Relaxed structures: amorphous Hf0.9Lu0.1O1.95 on GaN

The learned potential PET-MAD made the insulator by melting and quenching. DFT then relaxed each cell, the stacks only partly.

A periodic stack with two interfaces, and hydrogen caps where the channel is cut (Ga120H18Hf32Lu4N120O79), relaxed in r2SCAN:
373
Lattice="9.5674 5.5237 0 -9.5674 5.5237 0 0 0 44.4764" pbc="T T T"
Ga 4.766 2.796 0.01
Ga -6.415 5.545 0.032
Ga 3.163 5.516 0.035
Ga 6.352 5.541 0.017
Ga -3.192 5.595 0.03
Ga 1.564 8.267 0.021
Ga 4.738 8.29 0.03
Ga -1.581 8.325 0.093
N -0.015 1.836 0.601
N -3.219 1.873 0.63
N 3.169 1.873 0.624
N -4.795 4.633 0.622
N -1.642 4.595 0.624
N 1.569 4.587 0.619
N 1.57 10.114 0.638
N 4.764 4.624 0.659
N 7.971 4.645 0.668
N -0.014 7.336 0.655
N -3.203 7.422 0.674
N 3.156 7.357 0.661
Ga -3.188 1.849 2.579
Ga -0.001 1.841 2.562
Ga 3.184 1.852 2.581
Ga -4.783 4.608 2.584
Ga -1.601 4.598 2.575
Ga 1.59 4.597 2.574
Ga 4.783 4.606 2.598
Ga 7.976 4.615 2.6
Ga -3.193 7.374 2.609
Ga 0.001 7.355 2.597
Ga 3.184 7.363 2.602
Ga 1.587 10.125 2.589
N 0 0 3.237
N -4.784 2.762 3.237
N -1.595 2.762 3.237
N 1.595 2.762 3.237
N 4.784 2.762 3.237
N -6.378 5.524 3.237
N -3.189 5.524 3.237
N 0 5.524 3.237
N 3.189 5.524 3.237
N 6.378 5.524 3.237
N -1.595 8.286 3.237
N 1.595 8.286 3.237
Ga 0 0 5.194
Ga -4.784 2.762 5.194
Ga -1.595 2.762 5.194
Ga 1.595 2.762 5.194
Ga 4.784 2.762 5.194
Ga -6.378 5.524 5.194
Ga -3.189 5.524 5.194
Ga 0 5.524 5.194
Ga 3.189 5.524 5.194
Ga 6.378 5.524 5.194
Ga -1.595 8.286 5.194
Ga 1.595 8.286 5.194
N -3.189 1.841 5.835
N 0 1.841 5.835
N 3.189 1.841 5.835
N -7.973 4.603 5.835
N -4.784 4.603 5.835
N -1.595 4.603 5.835
N 1.595 4.603 5.835
N 4.784 4.603 5.835
N 7.973 4.603 5.835
N -3.189 7.365 5.835
N 0 7.365 5.835
N 3.189 7.365 5.835
Ga -3.189 1.841 7.791
Ga 0 1.841 7.791
Ga 3.189 1.841 7.791
Ga -7.973 4.603 7.791
Ga -4.784 4.603 7.791
Ga -1.595 4.603 7.791
Ga 1.595 4.603 7.791
Ga 4.784 4.603 7.791
Ga 7.973 4.603 7.791
Ga -3.189 7.365 7.791
Ga 0 7.365 7.791
Ga 3.189 7.365 7.791
N 0 0 8.432
N -4.784 2.762 8.432
N -1.595 2.762 8.432
N 1.595 2.762 8.432
N 4.784 2.762 8.432
N -6.378 5.524 8.432
N -3.189 5.524 8.432
N 0 5.524 8.432
N 3.189 5.524 8.432
N 6.378 5.524 8.432
N -1.595 8.286 8.432
N 1.595 8.286 8.432
Ga 0 0 10.389
Ga -4.784 2.762 10.389
Ga -1.595 2.762 10.389
Ga 1.595 2.762 10.389
Ga 4.784 2.762 10.389
Ga -6.378 5.524 10.389
Ga -3.189 5.524 10.389
Ga 0 5.524 10.389
Ga 3.189 5.524 10.389
Ga 6.378 5.524 10.389
Ga -1.595 8.286 10.389
Ga 1.595 8.286 10.389
N -3.189 1.841 11.029
N 0 1.841 11.029
N 3.189 1.841 11.029
N -7.973 4.603 11.029
N -4.784 4.603 11.029
N -1.595 4.603 11.029
N 1.595 4.603 11.029
N 4.784 4.603 11.029
N 7.973 4.603 11.029
N -3.189 7.365 11.029
N 0 7.365 11.029
N 3.189 7.365 11.029
H -3.189 1.841 12.049
H 0 1.841 12.049
H 3.189 1.841 12.049
H -7.973 4.603 12.049
H -1.595 4.603 12.049
H 4.784 4.603 12.049
H -3.189 7.365 12.049
H 0 7.365 12.049
H 3.189 7.365 12.049
H -3.189 1.841 16.009
H 0 1.841 16.009
H 3.189 1.841 16.009
H -7.973 4.603 16.009
H -1.595 4.603 16.009
H 4.784 4.603 16.009
H -3.189 7.365 16.009
H 0 7.365 16.009
H 3.189 7.365 16.009
N -3.189 1.841 17.029
N 0 1.841 17.029
N 3.189 1.841 17.029
N -7.973 4.603 17.029
N -4.784 4.603 17.029
N -1.595 4.603 17.029
N 1.595 4.603 17.029
N 4.784 4.603 17.029
N 7.973 4.603 17.029
N -3.189 7.365 17.029
N 0 7.365 17.029
N 3.189 7.365 17.029
Ga 0 0 17.669
Ga -4.784 2.762 17.669
Ga -1.595 2.762 17.669
Ga 1.595 2.762 17.669
Ga 4.784 2.762 17.669
Ga -6.378 5.524 17.669
Ga -3.189 5.524 17.669
Ga 0 5.524 17.669
Ga 3.189 5.524 17.669
Ga 6.378 5.524 17.669
Ga -1.595 8.286 17.669
Ga 1.595 8.286 17.669
N 0 0 19.626
N -4.784 2.762 19.626
N -1.595 2.762 19.626
N 1.595 2.762 19.626
N 4.784 2.762 19.626
N -6.378 5.524 19.626
N -3.189 5.524 19.626
N 0 5.524 19.626
N 3.189 5.524 19.626
N 6.378 5.524 19.626
N -1.595 8.286 19.626
N 1.595 8.286 19.626
Ga -3.189 1.841 20.266
Ga 0 1.841 20.266
Ga 3.189 1.841 20.266
Ga -7.973 4.603 20.266
Ga -4.784 4.603 20.266
Ga -1.595 4.603 20.266
Ga 1.595 4.603 20.266
Ga 4.784 4.603 20.266
Ga 7.973 4.603 20.266
Ga -3.189 7.365 20.266
Ga 0 7.365 20.266
Ga 3.189 7.365 20.266
N -3.189 1.841 22.223
N 0 1.841 22.223
N 3.189 1.841 22.223
N -7.973 4.603 22.223
N -4.784 4.603 22.223
N -1.595 4.603 22.223
N 1.595 4.603 22.223
N 4.784 4.603 22.223
N 7.973 4.603 22.223
N -3.189 7.365 22.223
N 0 7.365 22.223
N 3.189 7.365 22.223
Ga 0 0 22.863
Ga -4.784 2.762 22.863
Ga -1.595 2.762 22.863
Ga 1.595 2.762 22.863
Ga 4.784 2.762 22.863
Ga -6.378 5.524 22.863
Ga -3.189 5.524 22.863
Ga 0 5.524 22.863
Ga 3.189 5.524 22.863
Ga 6.378 5.524 22.863
Ga -1.595 8.286 22.863
Ga 1.595 8.286 22.863
N 0 0 24.82
N -4.784 2.762 24.82
N -1.595 2.762 24.82
N 1.595 2.762 24.82
N 4.784 2.762 24.82
N -6.378 5.524 24.82
N -3.189 5.524 24.82
N 0 5.524 24.82
N 3.189 5.524 24.82
N 6.378 5.524 24.82
N -1.595 8.286 24.82
N 1.595 8.286 24.82
Ga 1.601 4.615 25.4
Ga -6.355 7.349 25.449
Ga -0.022 1.825 25.458
Ga -7.967 4.601 25.481
Ga -4.774 4.596 25.523
Ga -1.597 4.605 25.466
Ga 4.797 4.6 25.472
Ga -3.179 7.362 25.472
Ga 0 7.39 25.457
Ga 3.181 7.368 25.473
Ga 6.367 7.363 25.481
Ga -1.589 10.123 25.47
N 1.63 4.583 27.347
N -7.927 4.602 27.412
N -1.548 4.607 27.408
N 4.837 4.581 27.423
N -6.353 7.348 27.437
N -3.164 7.35 27.402
N 3.144 7.323 27.412
N 0.008 7.423 27.392
N 6.363 7.357 27.424
N -1.546 10.12 27.392
N -0.013 1.82 27.483
N -4.743 4.577 27.51
Ga 1.606 2.748 27.751
Ga 0.061 5.584 27.928
Ga 3.233 5.474 28.005
Ga -1.639 2.771 28.064
Ga -6.352 5.5 28.149
Ga -3.137 5.534 28.12
Ga 6.447 5.505 28.054
Ga 4.73 8.223 28.143
Ga -4.731 8.256 28.077
Ga -1.594 8.293 28.085
Ga 1.591 8.309 28.091
Ga 0.046 10.989 28.121
O 0.338 5.724 29.721
O 3.18 5.161 29.847
O -1.873 2.985 29.903
O -6.457 5.474 29.945
O 6.726 5.511 29.872
O -2.697 5.728 29.904
O 4.486 7.743 29.889
O -4.661 8.164 29.899
O -1.67 8.417 29.92
O 0.159 10.754 29.927
O 1.699 8.346 29.975
Hf -0.936 4.647 30.715
Hf 2.568 6.812 30.981
Lu 6.247 7.272 31.012
Hf -1.335 10.089 31.143
Hf 4.36 4.069 31.18
Hf -7.439 4.517 31.297
Hf -2.772 7.257 31.323
O 0.528 3.562 31.458
O 6.183 3.8 31.87
O 4.326 6.052 32.023
O -1.481 5.82 32.2
O 3.015 8.393 32.272
O 7.482 6.004 32.428
O 0.397 10.268 32.365
O 1.377 6.055 32.463
O -4.263 6.877 32.531
O 3.219 3.351 32.615
O -1.314 8.341 32.613
O -6.932 5.799 32.937
O -3.541 2.608 32.991
Hf 1.281 3.806 33.203
O -0.266 2.309 33.542
Hf -0.248 6.885 33.638
Hf 4.294 7.383 33.665
Hf 0.741 0.566 33.846
Lu 6.737 4.393 33.9
Hf -5.612 7.09 33.877
Hf -2.108 1.874 34.35
O 2.013 2.24 34.626
O 0.312 4.927 34.571
O 8.467 5.564 34.761
O 5.769 6.18 34.772
O 4.966 3.292 34.946
O -1.705 6.39 34.949
O 3.19 6.093 34.958
O 0.728 8.021 35.037
O -2.749 3.628 35.236
O 3.823 8.709 35.153
O -4.705 6.088 35.394
O -1.996 8.901 35.536
O -8.439 5.561 35.751
Hf -1.15 4.671 35.946
Hf 4.153 4.775 36.212
Hf -3.159 7.386 36.177
Hf 2.376 7.649 36.236
O -0.687 2.524 36.344
Hf -0.364 9.757 36.417
Hf -4.358 4.143 36.537
Hf 1.453 1.894 36.695
O 2.686 3.564 36.938
O -2.726 5.529 37.108
O 1.304 8.987 37.438
O 2.779 6.026 37.491
O -0.08 5.42 37.583
O -4.351 8.14 37.641
O 3.845 8.287 37.579
O 5.428 5.354 37.685
O -3.14 2.785 37.809
O 8.37 5.473 37.786
O -1.764 8.171 37.905
O -7.16 6.346 38.019
O -5.114 5.071 38.096
O 0.681 2.84 38.321
Hf 1.554 4.65 38.395
Hf -1.282 2.185 38.554
Hf 6.882 4.189 38.759
Hf 5.02 7.103 38.822
Hf -5.353 6.934 38.943
Hf -6.931 4.072 38.958
Lu -1.737 5.995 39.015
O -1.302 3.984 39.765
O 6.841 6.682 39.769
O -3.671 6.301 40.097
O 1.751 7.886 40.106
O 4.248 8.539 40.135
O 5.498 3.453 40.197
O 4.066 5.871 40.233
O 1.061 10.273 40.193
O 3.002 2.401 40.294
O -6.205 5.494 40.277
O 1.626 4.614 40.384
O -0.112 1.7 40.458
O -1.161 7.294 40.544
O -1.582 9.888 40.468
Hf 3.727 4.068 41.223
Hf 0.107 8.748 41.208
Hf -7.81 6.385 41.26
Hf -0.036 3.703 41.427
Hf 7.887 6.184 41.523
Hf 3.122 7.296 41.506
Lu -4.752 4.728 41.578
Hf -2.995 7.691 41.58
O 1.517 2.663 42.517
O 0.056 10.942 42.533
O -1.486 2.564 42.553
O 4.849 2.971 42.624
O 3.183 5.526 42.643
O 1.516 8.121 42.642
O -0.162 5.166 42.664
O -6.492 5.611 42.68
O 6.449 5.642 42.689
O -3.335 5.956 42.678
O -1.497 8.419 42.744
O 4.431 8.384 42.677
Ga -1.623 2.758 44.41
Ga 1.567 2.759 44.407
Ga -0.038 5.505 44.439
Ga -0.006 11.035 44.436
